Relaxed structures: Pm-3m KZnF3(100) on Pbam PbZrO3(100)

6 cells of KZnF3(100) on 1 of PbZrO3(100), with [010] along [001]; the film is strained by +1.5% and −2.5% in the plane and +0.6% along its normal. The learned potential PET-MAD placed the film on the substrate, for up to three pairs of terminations. DFT then relaxed up to 6 Å on each side of the interface, with the rest of the substrate held and the rest of the film rigid, and the same atoms of each slab alone.

The interface (90 F, 30 K, 84 O, 28 Pb, 30 Zn and 28 Zr atoms), relaxed in r2SCAN+rVV10:
290
Lattice="8.193 0 0 0 11.8044 0 0 0 56" pbc="T T F"
O 0.012 1.425 7.186
O 4.096 1.377 7.25
Zr 2.069 1.296 7.801
Zr 6.126 1.264 7.79
Pb 8.155 4.048 7.945
Pb 4.178 4.566 8.005
Pb 8.129 7.485 8.651
O 6.296 2.93 8.768
O 1.898 2.95 8.814
O 2.515 5.718 8.988
O 5.843 5.673 8.967
O 2.061 11.709 9.077
O 6.102 11.785 9.164
O 6.601 8.797 9.271
O 1.728 8.575 9.496
Pb 3.655 7.378 10.137
O 0.02 4.567 10.164
O 4.118 3.993 10.384
Zr 2.071 4.438 10.61
Zr 6.132 4.52 10.638
Zr 6.157 10.19 10.55
Zr 1.995 10.26 10.571
O 4.073 9.98 10.724
Pb 4.146 1.39 10.927
Pb 8.167 1.464 10.886
O 8.188 10.736 10.996
O 6.383 2.796 11.831
O 1.809 2.853 11.883
O 2.296 5.982 11.924
O 2.432 0.032 12.04
O 5.747 0.02 12.057
O 5.976 5.851 12.097
O 1.865 9.049 12.332
O 6.354 9.026 12.298
O 0 1.11 13.224
Pb 4.096 10.354 13.236
Pb 0 10.284 13.279
O 4.096 1.858 13.366
Zr 2.051 7.371 13.468
Zr 6.142 7.371 13.468
Zr 2.051 1.469 13.568
Zr 6.142 1.469 13.568
O 4.096 7.76 13.669
Pb 0 4.382 13.757
Pb 4.096 4.452 13.799
O 0 7.013 13.812
O 1.786 3.086 14.806
O 6.407 3.086 14.806
O 2.232 0 14.988
O 5.961 0 14.988
O 2.439 5.902 14.988
O 5.754 5.902 14.988
O 1.786 8.718 15.17
O 6.407 8.718 15.17
O 0 4.792 16.164
Pb 0 7.422 16.219
Pb 4.096 7.352 16.177
O 4.096 4.045 16.306
Zr 2.051 10.335 16.408
Zr 6.142 10.335 16.408
Zr 2.051 4.433 16.508
Zr 6.142 4.433 16.508
O 4.096 9.947 16.61
Pb 0 1.52 16.697
Pb 4.096 1.45 16.74
O 0 10.694 16.752
O 1.786 2.816 17.747
O 6.407 2.816 17.747
O 2.439 0 17.928
O 5.754 0 17.928
O 2.232 5.902 17.928
O 5.961 5.902 17.928
O 1.786 8.989 18.11
O 6.407 8.989 18.11
O 0 1.11 19.104
Pb 4.096 10.354 19.117
O 4.096 1.858 19.247
Pb 0 10.284 19.16
Zr 2.051 7.371 19.348
Zr 6.142 7.371 19.348
Zr 2.051 1.469 19.448
Zr 6.142 1.469 19.448
O 4.096 7.76 19.55
Pb 0 4.382 19.637
Pb 4.096 4.452 19.68
O 0 7.013 19.693
O 1.786 3.086 20.687
O 6.407 3.086 20.687
O 2.232 0 20.868
O 5.961 0 20.868
O 2.439 5.902 20.868
O 5.754 5.902 20.868
O 1.786 8.718 21.05
O 6.407 8.718 21.05
O 0 4.792 22.044
Pb 0 7.422 22.1
Pb 4.096 7.352 22.057
O 4.096 4.045 22.187
Zr 2.051 10.335 22.289
Zr 6.142 10.335 22.289
Zr 2.051 4.433 22.389
Zr 6.142 4.433 22.389
Pb 8.173 1.525 22.534
O 4.096 9.947 22.49
Pb 4.083 1.495 22.646
O 0.002 10.656 22.625
O 1.867 2.74 23.513
O 6.354 2.77 23.554
O 5.943 5.952 23.755
O 2.426 11.761 23.821
O 5.762 11.769 23.809
O 2.314 5.812 23.94
O 1.833 8.939 23.986
O 6.383 8.988 24.023
O 8.18 1.058 24.849
Pb 4.142 10.445 24.928
Pb 8.159 10.34 24.978
O 4.07 1.814 25.116
Zr 6.128 7.296 25.189
Zr 1.975 1.499 25.29
Zr 6.161 1.604 25.315
Zr 2.062 7.364 25.254
O 4.127 7.782 25.549
O 0.018 7.191 25.643
Pb 3.604 4.387 25.686
O 1.739 3.203 26.349
O 6.63 2.969 26.621
O 6.057 0.012 26.68
O 2.076 0.04 26.755
O 2.509 6.05 26.857
O 5.982 6.189 26.938
O 1.828 8.797 27.066
O 6.357 8.881 27.076
Pb 8.146 4.318 27.192
Pb 4.175 7.182 27.814
Pb 8.027 7.546 27.849
Zr 2.033 10.458 28.064
Zr 6.13 10.542 28.076
O 4.085 10.357 28.569
O 8.181 10.477 28.618
F 8.175 4.644 30.274
F 2.045 10.567 30.341
F 4.093 4.664 30.384
F 6.127 10.622 30.358
Zn 4.084 10.554 30.543
F 4.078 0.797 30.578
F 2.032 2.736 30.619
Zn 4.088 2.731 30.611
F 6.142 2.724 30.632
F 6.154 6.619 30.631
Zn 8.185 10.576 30.574
F 8.192 0.802 30.685
Zn 8.182 2.726 30.653
Zn 0 6.574 30.679
F 2.028 6.613 30.655
Zn 4.086 6.605 30.671
F 8.178 8.54 30.819
F 4.093 8.551 30.878
K 2.051 0.77 32.548
K 6.126 0.767 32.549
F 4.086 2.763 32.627
F 8.186 2.828 32.641
K 2.064 4.635 32.605
K 6.114 4.636 32.601
K 2.038 8.567 32.608
K 6.141 8.564 32.608
F 4.084 10.646 32.552
F 8.188 10.603 32.564
F 8.18 6.436 32.653
F 4.095 6.468 32.655
F 4.089 0.717 34.623
F 8.182 0.719 34.599
F 2.041 2.668 34.633
Zn 4.088 2.684 34.645
F 6.135 2.671 34.633
Zn 8.184 2.689 34.649
F 2.041 6.637 34.643
F 6.136 6.636 34.648
F 4.087 8.594 34.578
F 8.185 8.588 34.577
F 6.138 10.55 34.605
F 2.039 10.552 34.608
Zn 4.088 10.561 34.606
Zn 8.185 10.56 34.612
F 4.086 4.647 34.702
F 8.186 4.649 34.732
Zn 4.089 6.614 34.652
Zn 8.185 6.609 34.652
K 2.041 0.714 36.654
K 6.137 0.714 36.654
F 4.089 2.682 36.654
F 8.185 2.682 36.654
K 2.041 4.649 36.654
K 6.137 4.649 36.654
F 4.089 6.616 36.654
F 8.185 6.616 36.654
K 2.041 8.584 36.654
K 6.137 8.584 36.654
F 4.089 10.551 36.654
F 8.185 10.551 36.654
F 4.089 0.714 38.684
F 8.185 0.714 38.684
F 2.041 2.682 38.684
Zn 4.089 2.682 38.684
F 6.137 2.682 38.684
Zn 8.185 2.682 38.684
F 4.089 4.649 38.684
F 8.185 4.649 38.684
F 2.041 6.616 38.684
Zn 4.089 6.616 38.684
F 6.137 6.616 38.684
Zn 8.185 6.616 38.684
F 4.089 8.584 38.684
F 8.185 8.584 38.684
F 2.041 10.551 38.684
Zn 4.089 10.551 38.684
F 6.137 10.551 38.684
Zn 8.185 10.551 38.684
K 2.041 0.714 40.714
K 6.137 0.714 40.714
F 4.089 2.682 40.714
F 8.185 2.682 40.714
K 2.041 4.649 40.714
K 6.137 4.649 40.714
F 4.089 6.616 40.714
F 8.185 6.616 40.714
K 2.041 8.584 40.714
K 6.137 8.584 40.714
F 4.089 10.551 40.714
F 8.185 10.551 40.714
F 4.089 0.714 42.744
F 8.185 0.714 42.744
F 2.041 2.682 42.744
Zn 4.089 2.682 42.744
F 6.137 2.682 42.744
Zn 8.185 2.682 42.744
F 4.089 4.649 42.744
F 8.185 4.649 42.744
F 2.041 6.616 42.744
Zn 4.089 6.616 42.744
F 6.137 6.616 42.744
Zn 8.185 6.616 42.744
F 4.089 8.584 42.744
F 8.185 8.584 42.744
F 2.041 10.551 42.744
Zn 4.089 10.551 42.744
F 6.137 10.551 42.744
Zn 8.185 10.551 42.744
K 2.039 0.711 44.734
K 6.136 0.711 44.734
K 2.039 4.645 44.734
K 6.136 4.645 44.734
K 2.039 8.58 44.734
K 6.136 8.58 44.734
F 4.088 2.68 44.768
F 8.184 2.68 44.768
F 4.088 6.615 44.768
F 8.184 6.615 44.768
F 4.088 10.55 44.768
F 8.184 10.55 44.768
F 4.085 0.715 46.761
F 8.182 0.715 46.761
F 2.037 2.68 46.766
Zn 4.085 2.682 46.806
F 6.133 2.68 46.766
Zn 8.181 2.682 46.806
F 4.085 4.649 46.761
F 8.182 4.649 46.761
F 2.037 6.614 46.766
Zn 4.085 6.616 46.806
F 6.133 6.614 46.766
Zn 8.181 6.616 46.806
F 4.085 8.584 46.761
F 8.182 8.584 46.761
F 2.037 10.549 46.766
F 6.133 10.549 46.766
Zn 4.085 10.551 46.806
Zn 8.181 10.551 46.806
K 2.038 0.713 48.646
K 6.134 0.713 48.646
K 2.038 4.647 48.646
K 6.134 4.647 48.646
K 2.038 8.582 48.646
K 6.134 8.582 48.646
F 4.084 2.681 48.807
F 8.181 2.681 48.807
F 4.084 6.616 48.807
F 8.181 6.616 48.807
F 4.084 10.55 48.807
F 8.181 10.55 48.807

The strained slab of Pm-3m KZnF3(100) alone (90 F, 30 K and 30 Zn atoms), relaxed in r2SCAN+rVV10:
150
Lattice="8.193 0 0 0 11.8044 0 0 0 32" pbc="T T F"
F 4.085 0.697 6.833
F 8.182 0.697 6.835
F 4.085 4.631 6.835
F 8.182 4.631 6.834
F 4.086 8.566 6.835
F 8.182 8.566 6.835
F 2.038 2.664 6.956
Zn 4.086 2.664 6.982
F 6.134 2.664 6.956
Zn 8.182 2.664 6.982
F 2.038 6.599 6.956
Zn 4.086 6.599 6.982
F 6.134 6.599 6.956
Zn 8.182 6.599 6.982
F 2.037 10.534 6.956
Zn 4.086 10.534 6.982
F 6.134 10.534 6.956
Zn 8.182 10.534 6.982
K 2.038 0.697 8.906
K 6.136 0.697 8.908
K 2.04 4.631 8.909
K 6.134 4.631 8.909
K 2.039 8.566 8.908
K 6.136 8.566 8.907
F 4.087 2.663 8.966
F 8.183 2.664 8.966
F 4.087 6.599 8.966
F 8.183 6.599 8.966
F 4.087 10.534 8.966
F 8.183 10.533 8.965
F 4.088 0.696 10.976
F 8.183 0.696 10.975
F 2.04 2.663 10.979
Zn 4.088 2.663 10.992
F 6.136 2.664 10.979
Zn 8.184 2.663 10.991
F 4.087 4.63 10.974
F 8.184 4.631 10.975
F 2.039 6.598 10.979
Zn 4.088 6.598 10.992
F 6.136 6.598 10.979
Zn 8.184 6.598 10.992
F 4.087 8.566 10.975
F 8.184 8.565 10.975
F 2.04 10.534 10.979
Zn 4.088 10.533 10.991
F 6.136 10.532 10.979
Zn 8.184 10.533 10.991
K 2.042 0.696 13.005
K 6.138 0.696 13.005
F 4.09 2.663 13.005
F 8.186 2.663 13.005
K 2.042 4.63 13.005
K 6.138 4.63 13.005
F 4.09 6.598 13.005
F 8.186 6.598 13.005
K 2.042 8.565 13.005
K 6.138 8.565 13.005
F 4.09 10.533 13.005
F 8.186 10.533 13.005
F 4.09 0.696 15.035
F 8.186 0.696 15.035
F 2.042 2.663 15.035
Zn 4.09 2.663 15.035
F 6.138 2.663 15.035
Zn 8.186 2.663 15.035
F 4.09 4.63 15.035
F 8.186 4.63 15.035
F 2.042 6.598 15.035
Zn 4.09 6.598 15.035
F 6.138 6.598 15.035
Zn 8.186 6.598 15.035
F 4.09 8.565 15.035
F 8.186 8.565 15.035
F 2.042 10.533 15.035
Zn 4.09 10.533 15.035
F 6.138 10.533 15.035
Zn 8.186 10.533 15.035
K 2.042 0.696 17.065
K 6.138 0.696 17.065
F 4.09 2.663 17.065
F 8.186 2.663 17.065
K 2.042 4.63 17.065
K 6.138 4.63 17.065
F 4.09 6.598 17.065
F 8.186 6.598 17.065
K 2.042 8.565 17.065
K 6.138 8.565 17.065
F 4.09 10.533 17.065
F 8.186 10.533 17.065
F 4.09 0.696 19.095
F 8.186 0.696 19.095
F 2.042 2.663 19.095
Zn 4.09 2.663 19.095
F 6.138 2.663 19.095
Zn 8.186 2.663 19.095
F 4.09 4.63 19.095
F 8.186 4.63 19.095
F 2.042 6.598 19.095
Zn 4.09 6.598 19.095
F 6.138 6.598 19.095
Zn 8.186 6.598 19.095
F 4.09 8.565 19.095
F 8.186 8.565 19.095
F 2.042 10.533 19.095
Zn 4.09 10.533 19.095
F 6.138 10.533 19.095
Zn 8.186 10.533 19.095
K 2.04 0.692 21.085
K 6.137 0.692 21.085
F 4.089 2.662 21.118
F 8.185 2.662 21.118
K 2.04 4.627 21.085
K 6.137 4.627 21.085
F 4.089 6.597 21.118
F 8.185 6.597 21.118
K 2.04 8.562 21.085
K 6.137 8.562 21.085
F 4.089 10.531 21.118
F 8.185 10.531 21.118
F 4.086 0.696 23.112
F 8.183 0.696 23.112
F 2.038 2.661 23.117
F 6.134 2.661 23.117
F 4.086 4.631 23.112
F 8.183 4.631 23.112
F 2.038 6.596 23.117
F 6.134 6.596 23.117
F 4.086 8.566 23.112
F 8.183 8.566 23.112
F 2.038 10.531 23.117
F 6.134 10.531 23.117
Zn 4.085 2.663 23.157
Zn 8.182 2.663 23.157
Zn 4.085 6.598 23.157
Zn 8.182 6.598 23.157
Zn 4.085 10.533 23.157
Zn 8.182 10.533 23.157
K 2.039 0.694 24.997
K 6.135 0.694 24.997
K 2.039 4.629 24.997
K 6.135 4.629 24.997
K 2.039 8.564 24.997
K 6.135 8.564 24.997
F 4.085 2.662 25.158
F 8.181 2.662 25.158
F 4.085 6.597 25.158
F 8.181 6.597 25.158
F 4.085 10.532 25.158
F 8.181 10.532 25.158

The interface (90 F, 30 K, 84 O, 28 Pb, 30 Zn and 28 Zr atoms), relaxed in r2SCAN+rVV10:
290
Lattice="8.193 0 0 0 11.8044 0 0 0 56" pbc="T T F"
O 0.007 1.377 7.18
O 4.104 1.502 7.235
Zr 2.041 1.475 7.773
Zr 6.163 1.473 7.773
Pb 8.182 10.057 7.857
Pb 4.089 4.586 8.047
O 2.058 3.02 8.884
O 6.141 3.011 8.892
O 6.246 11.742 8.969
O 1.964 11.758 8.984
O 2.587 5.87 9.176
O 5.597 5.867 9.176
O 1.409 8.964 9.159
O 6.775 8.955 9.159
Pb 4.096 7.162 10.323
Pb 8.192 7.52 10.258
O 4.095 3.99 10.522
O 8.192 4.584 10.517
Zr 2.071 10.354 10.532
Zr 6.12 10.352 10.534
Zr 1.996 4.463 10.56
Zr 6.194 4.461 10.559
O 4.096 9.983 10.653
Pb 8.191 1.55 10.801
Pb 4.093 1.709 10.87
O 0 10.818 10.944
O 1.896 2.721 11.79
O 6.296 2.724 11.794
O 2.292 5.879 12.045
O 5.897 5.881 12.043
O 1.703 8.872 12.061
O 6.491 8.872 12.06
O 2.407 11.7 12.106
O 5.786 11.702 12.102
O 0 1.11 13.181
Pb 0 10.284 13.236
Pb 4.096 10.354 13.194
O 4.096 1.858 13.324
Zr 2.051 7.371 13.425
Zr 6.142 7.371 13.425
Zr 2.051 1.469 13.525
Zr 6.142 1.469 13.525
O 4.096 7.76 13.627
Pb 0 4.382 13.714
Pb 4.096 4.452 13.757
O 0 7.013 13.769
O 1.786 3.086 14.764
O 6.407 3.086 14.764
O 2.232 0 14.945
O 5.961 0 14.945
O 2.439 5.902 14.945
O 5.754 5.902 14.945
O 1.786 8.718 15.127
O 6.407 8.718 15.127
O 0 4.792 16.121
Pb 4.096 7.352 16.134
Pb 0 7.422 16.177
O 4.096 4.045 16.264
Zr 2.051 10.335 16.365
Zr 6.142 10.335 16.365
Zr 2.051 4.433 16.465
Zr 6.142 4.433 16.465
O 4.096 9.947 16.567
Pb 0 1.52 16.654
Pb 4.096 1.45 16.697
O 0 10.694 16.71
O 1.786 2.816 17.704
O 6.407 2.816 17.704
O 2.439 0 17.886
O 5.754 0 17.886
O 2.232 5.902 17.886
O 5.961 5.902 17.886
O 1.786 8.989 18.067
O 6.407 8.989 18.067
O 0 1.11 19.061
Pb 0 10.284 19.117
Pb 4.096 10.354 19.074
O 4.096 1.858 19.204
Zr 2.051 7.371 19.306
Zr 6.142 7.371 19.306
Zr 2.051 1.469 19.406
Zr 6.142 1.469 19.406
O 4.096 7.76 19.507
Pb 0 4.382 19.594
Pb 4.096 4.452 19.637
O 0 7.013 19.65
O 1.786 3.086 20.644
O 6.407 3.086 20.644
O 2.232 0 20.826
O 5.961 0 20.826
O 2.439 5.902 20.826
O 5.754 5.902 20.826
O 1.786 8.718 21.007
O 6.407 8.718 21.007
O 0 4.792 22.002
Pb 4.096 7.352 22.014
O 4.096 4.045 22.144
Pb 0 7.422 22.057
Zr 2.051 10.335 22.246
Zr 6.142 10.335 22.246
Zr 2.051 4.433 22.346
Zr 6.142 4.433 22.346
O 4.096 9.947 22.447
Pb 4.094 1.34 22.488
Pb 0.01 1.451 22.603
O 0.001 10.628 22.596
O 2.383 0.138 23.633
O 5.802 0.127 23.641
O 1.662 2.949 23.738
O 6.529 2.939 23.729
O 2.254 5.94 23.724
O 5.946 5.932 23.732
O 1.907 9.126 24.017
O 6.297 9.119 24.006
O 8.192 0.965 24.881
Pb 4.098 10.055 24.909
Pb 0.004 10.229 24.989
O 4.095 1.82 25.143
O 4.103 7.787 25.055
Zr 6.101 1.45 25.241
Zr 2.022 7.352 25.213
Zr 6.186 7.359 25.217
Zr 2.089 1.444 25.257
O 0.009 7.341 25.317
Pb 0.013 4.266 25.398
Pb 4.118 4.644 25.389
O 1.401 2.857 26.571
O 6.756 2.891 26.552
O 2.639 5.943 26.572
O 5.566 5.957 26.578
O 1.972 0.03 26.797
O 6.282 0.08 26.838
O 2.253 8.752 26.943
O 5.986 8.779 26.921
Pb 8.143 1.798 27.846
Pb 4.091 7.114 27.798
Zr 2.086 10.33 28.032
Zr 6.163 10.336 28.031
O 0.03 10.38 28.546
O 4.127 10.376 28.568
F 2.086 10.357 30.301
F 6.187 10.352 30.298
F 0.053 4.457 30.382
F 4.154 4.467 30.404
Zn 0.04 10.347 30.525
Zn 4.136 10.392 30.539
F 2.096 2.509 30.63
Zn 4.154 2.546 30.64
F 6.214 2.506 30.608
Zn 0.058 6.384 30.628
F 2.11 6.416 30.622
F 6.197 6.418 30.628
F 0.054 8.317 30.648
F 4.152 0.618 30.665
Zn 0.064 2.525 30.707
Zn 4.156 6.412 30.675
F 0.055 0.563 30.813
F 4.147 8.372 30.811
F 0.047 10.309 32.54
F 4.145 10.428 32.547
K 2.117 0.556 32.583
K 6.186 0.559 32.578
F 4.163 2.602 32.643
K 2.115 4.471 32.598
K 6.199 4.473 32.593
F 0.061 6.326 32.637
K 2.084 8.368 32.57
K 6.213 8.366 32.573
F 0.053 2.637 32.669
F 4.155 6.303 32.654
F 0.06 0.524 34.58
F 4.155 0.528 34.613
F 2.107 2.48 34.641
Zn 4.158 2.503 34.65
F 6.208 2.482 34.647
Zn 0.06 6.428 34.647
F 6.203 6.448 34.641
F 2.11 6.451 34.642
F 0.058 8.402 34.61
F 4.157 8.409 34.582
Zn 0.057 10.364 34.602
F 2.106 10.367 34.596
Zn 4.154 10.37 34.605
F 6.202 10.368 34.597
Zn 0.06 2.5 34.662
F 0.063 4.465 34.712
F 4.155 4.467 34.707
Zn 4.157 6.433 34.654
K 2.11 0.53 36.655
K 6.207 0.53 36.655
F 0.062 2.498 36.655
F 4.159 2.498 36.655
K 2.11 4.465 36.655
K 6.207 4.465 36.655
F 0.062 6.433 36.655
F 4.159 6.433 36.655
K 2.11 8.4 36.655
K 6.207 8.4 36.655
F 0.062 10.367 36.655
F 4.159 10.367 36.655
F 0.062 0.53 38.685
F 4.159 0.53 38.685
Zn 0.062 2.498 38.685
F 2.11 2.498 38.685
Zn 4.159 2.498 38.685
F 6.207 2.498 38.685
F 0.062 4.465 38.685
F 4.159 4.465 38.685
Zn 0.062 6.433 38.685
F 2.11 6.433 38.685
Zn 4.159 6.433 38.685
F 6.207 6.433 38.685
F 0.062 8.4 38.685
F 4.159 8.4 38.685
Zn 0.062 10.367 38.685
F 2.11 10.367 38.685
Zn 4.159 10.367 38.685
F 6.207 10.367 38.685
K 2.11 0.53 40.715
K 6.207 0.53 40.715
F 0.062 2.498 40.715
F 4.159 2.498 40.715
K 2.11 4.465 40.715
K 6.207 4.465 40.715
F 0.062 6.433 40.715
F 4.159 6.433 40.715
K 2.11 8.4 40.715
K 6.207 8.4 40.715
F 0.062 10.367 40.715
F 4.159 10.367 40.715
F 0.062 0.53 42.745
F 4.159 0.53 42.745
Zn 0.062 2.498 42.745
F 2.11 2.498 42.745
Zn 4.159 2.498 42.745
F 6.207 2.498 42.745
F 0.062 4.465 42.745
F 4.159 4.465 42.745
Zn 0.062 6.433 42.745
F 2.11 6.433 42.745
Zn 4.159 6.433 42.745
F 6.207 6.433 42.745
F 0.062 8.4 42.745
F 4.159 8.4 42.745
Zn 0.062 10.367 42.745
F 2.11 10.367 42.745
Zn 4.159 10.367 42.745
F 6.207 10.367 42.745
K 2.109 0.527 44.735
K 6.205 0.527 44.735
K 2.109 4.462 44.735
K 6.205 4.462 44.735
K 2.109 8.396 44.735
K 6.205 8.396 44.735
F 0.061 2.497 44.768
F 4.157 2.497 44.768
F 0.061 6.431 44.768
F 4.157 6.431 44.768
F 0.061 10.366 44.768
F 4.157 10.366 44.768
F 0.059 0.531 46.762
F 4.155 0.531 46.762
Zn 0.058 2.498 46.807
F 2.107 2.496 46.767
Zn 4.154 2.498 46.807
F 6.203 2.496 46.767
F 0.059 4.466 46.762
F 4.155 4.466 46.762
Zn 0.058 6.433 46.807
F 2.107 6.431 46.767
Zn 4.154 6.433 46.807
F 6.203 6.431 46.767
F 0.059 8.4 46.762
F 4.155 8.4 46.762
Zn 0.058 10.368 46.807
F 2.107 10.366 46.767
Zn 4.154 10.368 46.807
F 6.203 10.366 46.767
K 2.108 0.529 48.647
K 6.204 0.529 48.647
K 2.108 4.464 48.647
K 6.204 4.464 48.647
K 2.108 8.399 48.647
K 6.204 8.399 48.647
F 0.057 2.497 48.808
F 4.154 2.497 48.808
F 0.057 6.432 48.808
F 4.154 6.432 48.808
F 0.057 10.367 48.808
F 4.154 10.367 48.808
